Relaxed structures from a DFT study of C on Si's site next to F on O's site in SiO2 (P3221)

They can include metastable forms, forms that only their symmetry keeps from distorting, and reference structures, such as a clean host or a free molecule. Many lattices were held, and may come from another functional. Learned potentials proposed many of the starting structures, and made any amorphous part.

A supercell with the defect (1 C, 1 F, 95 O and 47 Si atoms, net moment 1 μB), relaxed in HSE06:
144
Lattice="-12.2981 4.2602 0 -2.4596 -12.7805 0 7.3788 4.2602 10.8321" pbc="T T T"
Si -3.593 -6.294 0.005
Si -10.972 -1.974 0.01
Si -6.076 -2.004 0.002
Si -8.558 2.277 0.003
O -4.679 -10.263 0.636
O -7.032 -6.064 0.597
O -2.131 -6.027 0.618
O -9.509 -1.749 0.64
O -4.623 -1.736 0.639
O -12.006 2.503 0.635
F -11.808 -5.955 0.693
O -7.113 2.537 0.665
O -2.217 -11.124 0.85
O -2.167 -2.493 1.144
O -9.453 -6.808 1.204
O -4.583 -6.765 1.19
O -7.067 -2.518 1.169
O -11.969 -2.448 1.186
O -9.554 1.733 1.151
O -4.664 1.764 1.151
Si -3.592 -10.814 1.688
Si -10.903 -6.547 1.845
Si -6.055 -6.526 1.798
Si -1.139 -6.487 1.804
Si -8.524 -2.266 1.808
Si -3.617 -2.238 1.796
Si -11.003 2.002 1.797
Si -6.104 2.027 1.817
O -11.512 -7.91 2.423
O -4.139 -3.613 2.446
O -1.625 0.607 2.407
O -6.571 -7.896 2.47
O -1.632 -7.858 2.47
O -9.06 -3.64 2.457
O 0.764 -3.626 2.454
O -6.617 0.647 2.466
O -3.39 -9.721 2.85
O -6.024 -5.375 2.927
O -1.132 -5.351 2.946
O -3.535 -1.108 2.943
O -10.867 -5.457 3.023
O -8.459 -1.149 2.967
O 1.386 -1.142 2.959
O -6.011 3.149 2.974
Si -7.525 -8.5 3.624
Si -2.568 -8.547 3.579
Si -9.984 -4.256 3.627
Si -5.065 -4.265 3.593
Si -0.184 -4.235 3.607
Si -7.537 -0.004 3.619
Si -2.585 0.028 3.575
Si -9.967 4.248 3.602
O -10.991 -3.144 4.213
O -3.514 1.189 4.195
O -3.578 -7.477 4.251
O -8.448 -7.339 4.254
O -5.987 -3.14 4.281
O -1.111 -3.095 4.26
O -8.487 1.115 4.276
O 1.394 1.118 4.259
O -4.119 -4.94 4.71
O -1.65 -9.158 4.756
O 0.741 -4.888 4.756
O -9.048 -4.835 4.809
O -6.595 -0.631 4.768
O -1.695 -0.596 4.768
O -9.012 3.628 4.75
O -4.161 3.645 4.801
Si -3.627 -6.317 5.38
Si 1.264 -6.279 5.37
Si -8.529 -6.232 5.428
Si -6.082 -2.008 5.426
Si -1.196 -1.981 5.423
Si -8.546 2.24 5.429
Si -3.628 2.25 5.408
Si 1.31 2.243 5.413
O -9.546 -1.817 5.942
O -2.161 -6.087 6.007
O -7.078 -5.987 6.076
O -4.644 -1.741 6.088
O 0.255 -1.733 6.072
O -7.105 2.423 6.12
O -2.182 2.48 6.075
O 2.761 2.482 6.066
O -4.636 1.696 6.543
O 0.301 -6.762 6.571
O -4.626 -6.737 6.576
O -7.1 -2.504 6.578
O -2.203 -2.497 6.575
O 2.713 -2.486 6.566
O 0.29 1.765 6.568
O -7.075 6.021 6.575
Si -6.073 -6.483 7.238
Si -1.167 -6.534 7.195
Si -8.584 -2.261 7.153
Si 1.265 -2.246 7.219
Si -1.158 2.007 7.229
Si 3.767 1.986 7.224
Si -3.643 -2.231 7.255
Si -6.061 1.945 7.255
O 3.204 -7.879 7.849
O -1.658 -7.907 7.874
O -4.195 -3.577 7.94
O 0.753 -3.632 7.852
O -1.639 0.634 7.916
O 3.253 0.602 7.867
O -4.125 4.91 7.873
O -6.531 0.578 7.975
O 3.706 -5.317 8.224
O -1.132 -5.385 8.329
O -6.028 -5.363 8.402
O -3.533 -1.099 8.388
O 1.351 -1.134 8.383
O -5.955 3.102 8.374
O 3.827 3.106 8.382
O -1.098 3.15 8.367
Si 2.294 -8.522 9.017
Si -0.192 -4.263 8.996
Si -7.577 -0.091 9.009
Si 2.315 -0.017 9.027
Si -5.05 4.263 9.023
Si -0.153 4.273 9.027
Si -5.132 -4.21 9.091
Si -2.595 0.013 9.06
O 1.342 -7.405 9.676
O 3.863 -3.197 9.725
O -1.12 -3.121 9.651
O 1.396 1.13 9.683
O -3.533 1.155 9.695
O -6.01 5.384 9.669
O -1.071 5.434 9.661
O -6.042 -3.076 9.755
O -6.774 -0.975 10.126
O -4.19 -4.86 10.226
O 0.731 -4.9 10.154
O 3.252 -0.674 10.163
O -1.682 -0.632 10.23
O 0.759 3.628 10.192
O 5.71 3.636 10.159
O -4.105 3.664 10.186
C -6.955 -2.309 10.362
Si 1.254 -6.269 10.817
Si -1.132 -2.021 10.831
Si 6.22 2.257 10.817
